Relaxed crystal structures

Mg2Ir5SiB2 (P4/mbm), relaxed in PBE:
{"group": "P4/mbm", "cell": {"a": 9.399, "c": 2.912}, "sites": [["Mg", "4g", 0.3248, 0.8248, 0], ["Si", "2a", 0, 0, 0], ["Ir", "8j", 0.2097, 0.0717, 0.5], ["Ir", "2c", 0, 0.5, 0.5], ["B", "4g", 0.1259, 0.6259, 0]]}

MgB4 (Pnma), relaxed in PBE:
{"group": "Pnma", "cell": {"a": 5.485, "b": 4.396, "c": 7.425}, "sites": [["Mg", "4c", 0.4541, 0.25, 0.6377], ["B", "4c", 0.2775, 0.25, 0.3462], ["B", "4c", 0.9467, 0.25, 0.353], ["B", "8d", 0.1322, 0.558, 0.4367]]}

Mg3Ta2B10 (P6/mmm), relaxed in PBE:
{"group": "P6/mmm", "cell": {"a": 3.053, "c": 17.626}, "sites": [["Mg", "1a", 0, 0, 0], ["Ta", "2e", 0, 0, 0.2001], ["Mg", "2e", 0, 0, 0.4025], ["B", "4h", "1/3", "2/3", 0.103], ["B", "4h", "1/3", "2/3", 0.2963], ["B", "2d", "1/3", "2/3", 0.5]]}

Mg3Ti2B10 (P6/mmm), relaxed in PBE:
{"group": "P6/mmm", "cell": {"a": 3.05, "c": 17.183}, "sites": [["Mg", "1a", 0, 0, 0], ["Ti", "2e", 0, 0, 0.1979], ["Mg", "2e", 0, 0, 0.3978], ["B", "4h", "1/3", "2/3", 0.1058], ["B", "4h", "1/3", "2/3", 0.2911], ["B", "2d", "1/3", "2/3", 0.5]]}

Mg3W2B10 (P6/mmm), relaxed in PBE:
{"group": "P6/mmm", "cell": {"a": 3.016, "c": 17.579}, "sites": [["Mg", "1a", 0, 0, 0], ["W", "2e", 0, 0, 0.1997], ["Mg", "2e", 0, 0, 0.402], ["B", "4h", "1/3", "2/3", 0.1031], ["B", "4h", "1/3", "2/3", 0.2959], ["B", "2d", "1/3", "2/3", 0.5]]}

Mg3W2B10 (Cmmm), relaxed in PBE:
{"group": "Cmmm", "cell": {"a": 15.264, "b": 5.324, "c": 3.306}, "sites": [["Mg", "2a", 0, 0, 0], ["Mg", "4g", 0.199, 0, 0], ["W", "4g", 0.3995, 0, 0], ["B", "4j", 0, 0.3339, 0.5], ["B", "8q", 0.1986, 0.3357, 0.5], ["B", "8q", 0.4007, 0.331, 0.5]]}

Mg3W2B10 (C2/m), relaxed in PBE:
{"group": "C2/m", "cell": {"a": 7.347, "b": 5.283, "c": 6.954, "beta": 94.53}, "sites": [["Mg", "2a", 0, 0, 0], ["Mg", "4i", 0.1983, 0, 0.4032], ["W", "4i", 0.3983, 0, 0.8094], ["B", "4h", 0, 0.3343, 0.5], ["B", "8j", 0.1999, 0.3361, 0.8993], ["B", "8j", 0.3995, 0.3322, 0.2998]]}

Mg2Ir5BeB2 (P4/mbm), relaxed in PBE:
{"group": "P4/mbm", "cell": {"a": 9.275, "c": 2.89}, "sites": [["Mg", "4g", 0.3241, 0.8241, 0], ["Be", "2a", 0, 0, 0], ["Ir", "8j", 0.2063, 0.0694, 0.5], ["Ir", "2c", 0, 0.5, 0.5], ["B", "4g", 0.13, 0.63, 0]]}

Mg3Re2B10 (Cmmm), relaxed in PBE:
{"group": "Cmmm", "cell": {"a": 15.091, "b": 5.259, "c": 3.369}, "sites": [["Mg", "2a", 0, 0, 0], ["Mg", "4g", 0.1986, 0, 0], ["Re", "4g", 0.3976, 0, 0], ["B", "4j", 0, 0.3376, 0.5], ["B", "8q", 0.198, 0.3362, 0.5], ["B", "8q", 0.4012, 0.3285, 0.5]]}

Mg3W2B10 (Cmmm), relaxed in PBE:
{"group": "Cmmm", "cell": {"a": 15.425, "b": 5.255, "c": 3.326}, "sites": [["Mg", "2a", 0, 0, 0], ["W", "4g", 0.2012, 0, 0], ["Mg", "4g", 0.4015, 0, 0], ["B", "4j", 0, 0.3367, 0.5], ["B", "8q", 0.1995, 0.3318, 0.5], ["B", "8q", 0.3991, 0.3336, 0.5]]}

Mg3V2B10 (Cmmm), relaxed in PBE:
{"group": "Cmmm", "cell": {"a": 15.154, "b": 5.287, "c": 3.248}, "sites": [["Mg", "2a", 0, 0, 0], ["Mg", "4g", 0.1996, 0, 0], ["V", "4g", 0.4023, 0, 0], ["B", "4j", 0, 0.3366, 0.5], ["B", "8q", 0.1975, 0.3375, 0.5], ["B", "8q", 0.4002, 0.3275, 0.5]]}
